Relaxed structures: amorphous Si50Al25Y25 oxynitride with 15% N

A learned potential made each cell by melting and quenching, and DFT then relaxed it at 0 K.

A cell of the glass, with its volume free (Al9N9O53Si19Y10), relaxed in r2SCAN+rVV10:
100
Lattice="10.9263 0 0 0 10.9263 0 0 0 10.9263" pbc="T T T"
Al 9.242 4.347 0.468
O 4.909 5.302 0.5
O 7.729 9.282 0.534
Al 0.985 5.894 0.833
O 4.384 10.718 0.773
Si 6.587 2.292 0.986
Y 9.127 7.666 0.978
N 2.26 4.516 1.062
O 7.234 0.748 1.215
N 7.923 3.33 1.172
Al 1.698 8.952 1.317
O 10.865 9.242 1.549
O 10.262 5.384 1.606
O 1.603 7.214 1.814
O 2.007 0.051 1.948
Y 6.442 5.078 1.984
Al 7.507 10.115 2.119
Si 3.551 10.529 2.18
O 7.673 6.851 2.348
N 5.695 2.747 2.366
O 3.256 8.952 2.459
Si 2 3.843 2.56
O 0.548 3.118 2.71
O 9.978 0.611 2.846
O 6.129 9.18 2.843
Si 10.265 9.911 2.926
O 8.81 9.217 2.964
O 2.983 2.613 3.053
Y 8.261 2.109 3.308
N 4.389 0.405 3.401
Si 4.544 2.14 3.406
O 5.24 6.48 3.423
Y 3.135 6.924 3.42
Y 1.062 1.187 3.629
Al 6.638 7.574 3.572
O 7.969 4.387 3.733
O 1.876 5.042 3.683
O 7.089 0.287 3.79
Y 10.458 4.904 3.802
Si 5.704 10.366 3.961
O 0.42 9.794 4.148
O 10.382 7.042 4.529
O 9.93 2.863 4.823
O 4.727 2.562 4.954
O 5.262 9.477 5.175
Si 7.727 4.419 5.332
N 7.482 7.437 5.271
Si 9.114 7.053 5.522
O 2.614 7.308 5.633
O 7.431 2.878 5.739
O 0.685 1.194 5.846
O 9.032 5.348 5.812
O 6.412 5.097 6.01
Si 10.177 1.937 6.129
Y 0.912 8.812 6.1
O 8.963 0.825 6.206
Al 5.82 2.331 6.221
Si 6.58 6.649 6.488
O 5.087 7.249 6.476
O 6.221 0.634 6.622
O 9.644 8.12 6.683
Si 3.56 6.789 6.851
O 2.538 10.183 6.9
Y 4.613 9.605 7.143
Si 7.745 0.473 7.22
O 3.499 5.212 7.175
O 10.393 2.606 7.585
O 2.903 2.563 7.748
O 10.717 10.112 7.763
Y 1.434 0.76 7.917
O 5.461 2.763 7.923
Si 9.364 9.21 7.949
O 7.143 6.627 8.045
N 7.867 9.934 8.011
Si 2.698 4.135 8.091
O 3.473 7.798 8.116
O 0.932 7.524 8.236
O 1.219 4.592 8.277
N 9.677 5.663 8.417
O 7.744 1.527 8.544
Al 10.541 4.031 8.63
O 7.5 4.136 8.83
Si 6.745 2.75 8.989
Si 8.09 5.652 8.997
Si 10.549 6.957 9.025
Al 4.174 2.294 9.226
O 9.489 8.225 9.257
O 4.925 10.002 9.32
Al 2.289 7.775 9.413
O 3.143 0.878 9.607
O 3.538 3.981 9.58
Y 6.898 10.623 10.077
N 5.844 2.183 10.32
O 10.307 3.628 10.272
O 2.629 6.295 10.262
Si 3.622 10.356 10.283
N 2.382 9.24 10.487
O 8.19 5.832 10.64
O 0.086 6.836 10.574
Si 3.441 5.054 10.91

A cell of the glass, with its volume free (Al10N9O53Si19Y9), relaxed in r2SCAN+rVV10:
100
Lattice="10.8462 0 0 0 10.8462 0 0 0 10.8462" pbc="T T T"
O 6.351 1.632 0.071
O 2.408 5.699 0.308
Y 9.793 10.225 0.397
O 3.621 1.02 0.472
O 7.421 10.306 0.667
O 0.346 1.352 1.149
Si 0.359 2.998 1.146
O 6.341 6.951 1.085
O 3.339 8.12 1.082
N 9.077 6.185 1.299
Si 6.851 0.824 1.393
Si 2.56 6.785 1.524
Y 5.572 8.82 1.562
O 1.785 3.48 1.72
O 1.206 9.911 1.656
Si 7.478 6.251 1.904
O 1.057 7.023 1.98
Si 4.113 1.361 2.062
O 5.407 0.295 2.162
N 4.701 2.936 2.238
O 10.092 3.329 2.298
O 7.372 4.625 2.317
O 9.654 9.005 2.335
O 7.797 1.558 2.437
Al 9.315 4.842 2.534
Al 0.501 8.558 2.546
Al 1.176 0.576 2.586
O 3.387 5.787 2.594
Al 3.153 3.869 2.681
N 2.897 0.959 3.219
Al 6.027 3.752 3.181
O 7.736 6.961 3.373
O 4.661 7.953 3.535
O 7.002 9.527 3.543
Al 8.465 8.585 3.593
O 0 0.787 3.945
O 5.474 5.358 3.926
Si 4.251 6.446 3.94
Y 8.954 2.381 4.138
O 1.095 8.703 4.154
O 9.209 4.657 4.278
N 3.088 3.427 4.448
O 6.847 3.215 4.697
Si 3.007 1.762 4.772
O 9.461 8.323 5.033
Y 5.437 9.457 5.004
Y 7.458 5.569 5.162
N 3.226 6.228 5.249
Si 0.152 8.619 5.425
Si 0.208 0.74 5.612
O 1.752 1.28 5.744
Si 3.213 4.567 5.707
O 4.268 1.24 5.803
O 6.51 7.664 5.799
O 3.255 9.007 5.932
N 9.73 1.538 6.248
O 0.165 10.057 6.257
O 1.774 4.34 6.461
Al 2.553 7.384 6.486
O 4.549 4.328 6.582
O 0.774 7.669 6.622
Y 6.028 2.835 6.793
O 8.49 6.727 7.201
Si 7.211 7.821 7.243
O 7.415 4.474 7.292
O 5.246 9.886 7.281
O 7.355 1.113 7.38
Si 3.717 9.342 7.46
Al 3.743 1.086 7.567
O 7.928 9.18 7.628
Si 8.942 1.247 7.732
Si 1.909 3.611 7.894
O 3.084 2.563 7.978
Si 8.457 5.357 8.146
O 9.952 4.734 8.163
N 3.411 7.852 8.192
O 2.912 10.535 8.236
O 0.619 2.689 8.266
Y 10.145 8.8 8.336
O 6.187 7.357 8.389
O 5.108 1.355 8.69
O 9.262 0.033 8.839
O 8.94 2.474 8.871
N 2.195 4.906 8.924
Y 6.723 10.545 9.017
Si 10.244 3.379 9.057
Si 4.789 7.59 9.175
O 8.187 5.843 9.659
O 10.72 6.73 9.914
O 0.574 9.588 9.874
Si 3.495 5.026 9.966
O 4.581 6.207 9.957
Al 0.912 5.369 10.122
O 5.012 8.996 10.067
Al 4.767 2.075 10.293
O 4.269 3.705 10.334
O 8.901 8.362 10.261
Y 2.539 9.816 10.536
N 10.791 3.85 10.589
Si 9.211 6.784 10.577

A cell of the glass, with its volume free (Al10N10O53Si19Y10), relaxed in r2SCAN+rVV10:
102
Lattice="10.9103 0 0 0 10.9103 0 0 0 10.9103" pbc="T T T"
Y 5.619 5.788 0.138
O 1.681 6.178 0.117
O 3.644 10.342 0.171
Al 4.948 0.6 0.363
O 9.15 3.254 0.399
Al 2.241 4.579 0.586
Y 2.685 8.526 0.826
O 4.72 7.54 1.015
O 8.65 0.637 1.096
Al 10.653 2.566 1.109
N 7.744 6.963 1.132
O 3.783 4.764 1.431
O 1.01 10.306 1.447
Y 9.173 5.194 1.626
N 1.026 3.765 1.656
O 5.617 1.119 1.919
O 7.192 4.28 2.434
Y 7.696 1.94 2.597
Si 5.019 7.741 2.597
Si 7.808 7.748 2.613
O 9.884 2.946 2.74
O 6.425 8.563 2.932
O 9.032 8.743 2.873
N 3.928 8.919 2.992
Si 0.793 10.124 3.012
Si 3.764 5.122 3.077
Si 0.336 3.838 3.208
N 5.207 6.125 3.207
O 10.719 5.435 3.422
O 2.485 6.061 3.405
N 1.153 8.467 3.479
O 10.364 10.87 3.523
Si 6.665 5.319 3.61
O 7.734 0.026 3.712
O 7.879 6.459 3.665
O 2.151 10.705 3.74
Y 5.445 10.736 3.746
Si 9.034 10.02 3.944
Al 0.981 6.715 4.01
Si 2.664 9.133 4.03
O 3.806 3.872 4.062
O 0.87 3.213 4.594
O 6.249 1.92 4.813
O 6.507 4.572 5.022
O 8.654 3.124 5.175
O 9.242 9.387 5.388
Si 7.093 3.131 5.5
O 3.232 9.098 5.55
O 3.643 0.918 5.556
O 5.767 10.083 5.744
Y 2.818 3.058 5.76
O 0.75 6.875 5.81
Si 2.946 10.52 6.306
Y 10.417 3.234 6.431
O 1.341 10.465 6.381
O 1.531 4.606 6.81
Y 9.984 8.122 6.847
Y 5.485 1.032 6.916
O 9.767 1.191 7.008
O 7.682 7.909 6.979
Al 6.447 9.143 7.006
O 6.789 2.866 7.104
Si 1.562 6.188 7.133
O 3.036 6.821 7.31
Al 0.51 0.375 7.617
O 1.218 2.066 7.576
O 6.277 5.54 7.591
O 8.934 5.94 7.568
O 7.356 10.62 7.617
O 4.101 2.904 7.682
O 3.751 10.677 7.74
Si 7.432 6.576 7.884
O 5.262 8.251 7.881
Si 8.829 0.273 7.987
O 10.029 10.014 8.14
Al 6.309 4.006 8.363
N 0.529 6.558 8.457
Si 3.973 7.503 8.5
N 10.261 3.611 8.853
Al 9.965 5.421 8.88
O 1.415 10.882 9.118
Al 0.945 2.698 9.228
Si 3.917 2.974 9.301
O 3.075 8.587 9.337
O 7.705 3.89 9.4
Al 3.081 10.385 9.365
N 8.687 1.12 9.481
O 4.353 6.341 9.532
O 7.364 6.957 9.494
Si 8.928 2.869 9.704
O 5.188 3.866 9.765
O 4.122 1.507 9.925
O 2.448 3.578 9.878
Si 0.552 6.961 10.132
O 6.364 0.008 10.472
N 9.813 6.447 10.481
N 8.637 9.292 10.503
O 0.389 1.771 10.636
Si 8.441 7.626 10.616
O 0.727 8.469 10.593
Y 10.731 10.436 10.585
Si 7.936 10.847 10.7

A cell of the glass, with its volume free (Al9N9O53Si19Y10), relaxed in r2SCAN+rVV10:
100
Lattice="10.8866 0 0 0 10.8866 0 0 0 10.8866" pbc="T T T"
Y 8.233 0.75 0.025
Y 10.406 7.684 0.028
O 5.698 4.107 0.284
N 0.511 5.389 0.427
O 8.852 9.422 0.383
Si 5.293 8.049 0.543
O 1.254 9.208 0.471
Al 4.34 5.209 0.756
N 3.338 1.876 0.943
O 9.323 3.705 1.443
N 4.969 6.739 1.521
O 5.525 9.464 1.461
Si 10.822 4.338 1.61
O 7.405 2.023 1.937
Y 5.332 2.531 1.943
Si 2.608 2.976 1.948
N 0.914 2.953 1.987
Si 1.54 9.64 1.984
N 3.507 4.365 2.123
O 9.626 7.379 2.126
O 1.056 0.216 2.366
O 3.124 9.648 2.466
O 9.669 1.379 2.554
Si 8.681 2.724 2.608
Si 4.698 10.06 2.697
Si 0.346 1.573 2.791
O 0.967 8.478 2.952
O 10.634 5.115 3.068
Al 5.775 6.291 3.083
O 5.095 0.626 3.213
Al 0.256 6.821 3.27
Si 8.762 7.84 3.444
O 6.002 4.575 3.486
O 3.008 2.462 3.598
N 7.084 7.541 3.655
O 9.041 9.388 3.853
O 1.779 6.341 4.049
N 8.669 3.414 4.143
O 4.86 9.182 4.158
O 0.672 1.804 4.434
Y 3.227 4.755 4.35
O 4.507 6.661 4.411
Y 2.71 8.231 4.418
O 9.73 6.922 4.509
Al 9.53 5.039 4.642
Al 7.063 4.096 4.829
Si 6.246 8.456 4.808
Si 2.244 1.98 4.96
O 6.911 9.895 5.238
Si 8.613 9.988 5.328
O 2.807 0.563 5.417
O 8.962 0.615 5.489
Y 5.16 0.498 5.62
O 7.956 5.409 5.638
O 6.073 2.842 5.679
O 10.67 4.539 5.93
Y 9.973 2.318 6.04
O 2.511 3.192 5.996
O 1.454 9.185 5.965
Si 4.535 6.672 6.147
O 5.889 7.665 6.229
O 4.599 5.098 6.419
O 8.944 8.955 6.478
N 3.083 7.292 6.599
Al 2.235 10.524 7
Y 8.745 7.002 7.129
Si 1.652 7.995 7.135
O 8.168 2.958 7.241
O 0.354 7.001 7.236
O 4.031 10.393 7.229
Si 6.56 2.655 7.262
O 6.215 1.075 7.446
O 0.955 0.794 7.534
Al 0.196 5.22 7.5
Y 3.581 3.936 8.098
O 10.521 2.836 8.256
O 1.874 9.137 8.325
O 9.526 5.271 8.365
N 5.84 3.59 8.461
O 1.501 4.877 8.614
Al 8.989 3.645 8.672
Si 0.194 1.395 8.867
O 3.597 1.975 9.049
Y 5.089 0.028 9.079
O 8.845 7.862 9.243
O 9.794 0.677 9.472
O 7.105 10.13 9.546
O 1.603 7.232 9.913
O 8.019 3.107 10.009
Si 6.357 3.16 10.003
Al 2.493 8.904 10.007
O 1.206 1.709 10.095
Si 1.699 5.616 10.11
Si 7.855 8.82 10.121
O 3.073 10.656 10.137
O 3.282 5.153 10.225
Si 2.779 1.369 10.34
O 4.18 8.401 10.304
O 6.059 1.613 10.544
O 6.717 7.807 10.681

A cell of the glass, with its volume free (Al10N9O53Si19Y9), relaxed in r2SCAN+rVV10:
100
Lattice="10.7471 0 0 0 10.7471 0 0 0 10.7471" pbc="T T T"
N 3.484 10.164 0.058
Al 2.051 0.503 0.166
O 2.677 7.38 0.248
Si 6.061 2.549 0.254
Si 1.023 6.803 0.301
O 7.327 8.725 0.278
O 2.686 2.088 0.614
O 6.766 3.937 0.703
O 8.101 6.292 1.023
O 1.27 5.351 1.096
O 3.635 4.337 1.236
O 5.453 7.179 1.21
O 0.841 10.62 1.189
Si 0.338 4.042 1.289
Al 4.601 0.082 1.361
N 0.253 7.805 1.381
O 5.309 1.735 1.453
Si 6.48 8.379 1.643
Al 7.915 4.745 1.778
O 5.845 9.827 1.979
N 9.612 4.175 2.097
Si 0.481 9.317 2.111
Y 3.737 6.45 2.347
O 1.037 3.099 2.48
O 3.496 0.343 2.748
Y 3.416 2.618 2.766
O 9.541 1.549 2.92
Y 9.281 7.274 2.885
O 7.207 8.046 3.032
N 9.892 9.554 3.105
Si 10.173 3.003 3.2
O 1.698 9.136 3.237
O 4.075 8.473 3.324
O 7.385 5.033 3.404
Si 3.094 9.752 3.666
Si 10.046 0.285 3.9
N 4.778 4.596 4.015
O 2.469 5.867 4.345
O 0.819 0.867 4.39
Y 5.94 9.314 4.405
Si 6.428 4.636 4.628
O 6.245 0.614 4.728
N 10.438 6.316 4.725
N 10.39 3.379 4.801
O 2.616 3.177 4.863
Si 3.43 4.636 5.018
O 9.162 0.315 5.237
O 6.862 3.161 5.22
O 3.495 10.257 5.153
Al 1.048 2.325 5.324
Si 1.255 6.43 5.367
Si 10.294 4.838 5.587
O 5.162 7.547 5.655
Si 6.482 1.717 5.836
O 7.625 8.447 5.768
N 6.937 5.616 6.004
Si 6.642 7.245 6.261
O 1.917 7.632 6.25
O 1.049 5.1 6.415
O 3.687 5.05 6.55
Al 4.136 0.302 6.585
O 4.971 1.904 6.559
Y 8.889 9.912 6.853
O 9.482 4.548 6.976
O 7.473 1.265 7.068
O 0.97 2.171 7.101
O 5.223 9.865 7.178
O 0.509 10.227 7.349
Al 7.883 5 7.439
Y 4.013 7.079 7.515
O 10.199 7.845 7.496
Al 1.084 8.549 7.52
O 2.917 0.595 7.773
Si 1.352 0.786 7.876
O 6.44 7.516 7.887
Y 4.66 3.724 7.982
O 6.966 3.761 8.254
Al 7.73 2.184 8.549
Al 6.008 9.15 8.486
Y 0.421 4.058 8.559
O 8.446 6.154 8.741
O 2.408 8.509 8.7
O 9.442 2.312 8.83
O 7.57 9.882 8.811
O 4.847 5.623 8.924
Si 9.788 7.11 8.929
O 2.55 3.849 9.285
O 0.98 0.913 9.49
O 4.823 8.3 9.52
N 0.357 6.27 9.558
O 9.506 8.471 9.78
O 6.93 1.645 10.017
O 4.757 2.972 10.059
Y 6.534 6.302 10.13
Si 3.322 8.666 10.094
Al 10.144 1.518 10.219
Si 8.433 9.593 10.19
O 9.151 0.17 10.682
O 0.14 3.122 10.704
Si 3.288 3.444 10.662

A cell of the glass, with its volume free (Al9N10O52Si20Y9), relaxed in r2SCAN+rVV10:
100
Lattice="10.8485 0 0 0 10.8485 0 0 0 10.8485" pbc="T T T"
Al 0.635 6.053 0.06
O 10.3 1.88 0.241
O 6.656 9.411 0.192
N 7.605 3.483 0.393
O 10.265 4.842 0.482
O 5.152 1.597 0.568
N 4.259 4.408 0.603
Al 5.731 3.314 0.711
O 2.034 3.496 1.057
O 4.475 7.827 1.107
Y 2.542 9.15 1.168
O 0.914 7.244 1.38
Al 7.071 10.498 1.439
N 8.034 1.2 1.679
Si 7.684 2.843 2.045
Y 0.02 3.212 1.985
Si 3.207 4.207 2.067
O 2.485 0.294 2.278
O 5.535 10.091 2.26
O 6.128 3.069 2.448
Si 5.255 8.466 2.36
O 9.378 7.532 2.488
O 2.581 5.563 2.674
Si 0.155 7.812 2.694
O 8.236 9.787 2.724
O 10.75 1.029 2.837
O 6.649 7.722 2.791
Y 4.601 1.214 2.911
Al 9.091 0.492 3.047
O 8.831 3.444 2.994
N 0.692 9.333 3.149
Si 1.195 0.096 3.275
Si 8.13 8.23 3.257
N 3.505 3.162 3.353
O 4.07 8.529 3.514
O 0.34 4.173 3.953
O 0.461 6.839 4.007
Al 1.546 5.436 4.095
O 6.138 0.937 4.356
O 1.645 0.888 4.665
O 8.772 0.891 4.751
Si 3.726 3.711 4.934
O 8.365 8.102 4.853
O 5.151 4.519 5.089
Si 4.161 9.099 5.054
O 3.903 10.73 5.077
Y 9.41 4.058 5.173
Si 7.267 1.328 5.359
O 7.376 3.003 5.355
O 2.589 4.824 5.409
Y 10.452 8.044 5.718
O 5.496 8.595 5.728
Si 2.855 0.977 5.759
O 2.829 8.537 5.784
O 7.509 5.455 5.925
Si 6.456 4.224 5.994
N 3.642 2.447 6.129
O 10.608 10.232 6.06
O 1.158 6.728 6.539
Al 9.401 0.657 6.639
O 9.915 2.343 6.63
Y 7 7.521 6.704
N 7.548 0.753 6.92
O 2.146 0.45 7.135
Si 2.305 7.746 7.083
O 10.446 4.667 7.161
Si 0.805 10.404 7.331
O 5.99 3.761 7.445
O 9.142 7.572 7.381
Y 1.85 4.908 7.633
Al 4.589 2.779 7.784
O 3.316 6.796 7.89
N 1.338 8.923 7.927
Si 10.296 3.244 7.953
O 10.572 0.356 8.252
Si 6.718 0.491 8.385
O 6.576 9.679 8.378
O 0.915 2.951 8.571
N 5.161 1.243 8.678
O 3.696 4.017 8.792
Si 9.31 7.189 8.979
O 9.158 3.18 9.125
O 6.086 7.388 9.188
O 8.478 5.853 9.3
N 0.041 7.116 9.54
O 7.706 0.794 9.636
Si 1.068 8.459 9.571
O 8.531 8.428 9.69
Si 6.935 8.706 9.651
Y 1.029 1.033 9.995
Y 4.193 6.617 10.005
Si 4.272 1.017 10.131
O 2.998 2.135 10.11
O 2.016 5.188 10.08
O 2.476 7.896 10.177
Al 8.832 4.531 10.308
Si 2.975 3.816 10.366
O 0.776 9.736 10.535
O 3.451 10.546 10.47
Al 8.601 1.897 10.579
